Relaxed surfaces of Sc2Ti2O7 (Fd-3m)

Miller indices refer to the conventional cell with roughly a = 9.8 Å. A slab's termination, or an adsorbate's site, needn't be the most stable one. Unless it was free, the lattice is the bulk crystal's, which may come from another functional.

A (210) slab (70 O, 20 Sc and 20 Ti atoms), relaxed in r2SCAN with the first 40 atoms held:
110
Lattice="9.7973 0 0 -4.8987 10.9538 0 0 0 25.8538" pbc="T T F"
O 3.674 5.094 10.953
O 6.123 4.599 11.119
O -3.304 10.406 11.284
O 0.855 10.406 11.284
O 3.674 10.406 11.284
O 1.225 5.26 11.449
O -1.225 4.764 11.614
Sc 2.449 3.286 11.832
Ti 7.348 3.286 11.832
Ti 0 8.763 11.832
Sc 4.899 8.763 11.832
O 6.123 1.808 12.049
O 3.674 1.313 12.214
O -0.855 7.12 12.379
O 3.304 7.12 12.379
O 6.123 7.12 12.379
O 8.573 1.974 12.544
O 1.225 1.478 12.71
Ti 2.449 0 12.927
Sc 7.348 0 12.927
Ti 0 5.477 12.927
Sc 4.899 5.477 12.927
O -1.225 9.476 13.144
O 1.225 8.98 13.309
O 0.855 3.834 13.475
O 3.674 3.834 13.475
O 6.493 3.834 13.475
O -3.674 9.641 13.64
O 3.674 9.145 13.805
Ti 0 2.191 14.022
Sc 4.899 2.191 14.022
Sc -2.449 7.668 14.022
Ti 2.449 7.668 14.022
O 1.225 6.19 14.239
O -1.225 5.694 14.405
O 3.304 0.548 14.57
O 6.123 0.548 14.57
O 8.942 0.548 14.57
O 3.674 6.355 14.735
O 6.123 5.859 14.9
O 1.644 1.263 6.973
Ti 0.312 0.182 7.435
O 5.024 9.221 7.396
O 8.477 0.995 7.536
O -1.097 3.82 7.95
Sc 7.242 5.12 7.858
O -1.929 8.794 8.067
O 3.313 3.887 8.195
O 5.394 6.033 8.34
O 1.077 9.152 8.273
O 6.173 3.534 8.385
Ti 7.583 2.226 8.582
Ti 4.958 7.835 8.582
Sc 2.537 1.995 8.674
Sc -0.137 7.829 8.848
O 1.248 5.975 9.037
O 0.866 0.251 9.147
O -1.49 6.066 9.223
Ti 4.577 4.303 9.309
O 6.395 0.984 9.372
O 3.558 0.342 9.452
Ti -2.45 9.748 9.452
O 3.442 7.917 9.551
Sc -0.031 4.444 9.695
Sc 2.11 9.799 9.698
O 5.992 8.231 10.016
O 8.407 2.572 10.164
O 4.131 2.712 10.192
O 1.301 2.781 10.172
O -1.256 8.67 10.433
Ti 2.347 6.426 10.467
Ti 4.932 1.094 10.673
O 1.211 7.959 10.663
Sc 0.146 1.037 10.991
Sc -2.392 6.43 10.997
Sc 2.184 4.428 14.981
Sc 0.153 9.81 15.006
Ti 4.877 9.812 15.037
Ti 7.359 4.467 15.077
O -1.157 3.115 15.219
O 1.218 2.271 15.446
O -3.67 8.211 15.497
O -1.1 8.246 15.615
O 1.546 8.284 15.65
O 5.93 3.006 15.691
Ti 4.921 6.872 16.135
O 3.403 2.899 16.323
O 3.949 8.508 16.33
Ti 2.472 1.118 16.542
O 1.001 4.868 16.579
Sc 0.387 6.854 16.555
O -3.935 10.56 16.572
Sc 6.773 1.297 16.665
Sc 0.077 3.104 16.926
O 1.299 10.402 16.94
O 7.622 4.747 17.041
Sc -2.381 8.9 16.995
Ti 4.91 3.511 17.131
O -1.48 10.702 17.197
O 4.988 5.382 17.386
Ti 2.382 8.977 17.44
O 8.523 1.665 17.553
O 6.067 7.526 17.843
O 1.393 1.778 17.964
O -1.27 7.082 18.002
O 5.644 2.297 18.123
Ti -2.697 6.084 18.127
O 1.497 7.575 18.065
Sc -0.09 0.277 18.179
O 3.539 9.839 18.604
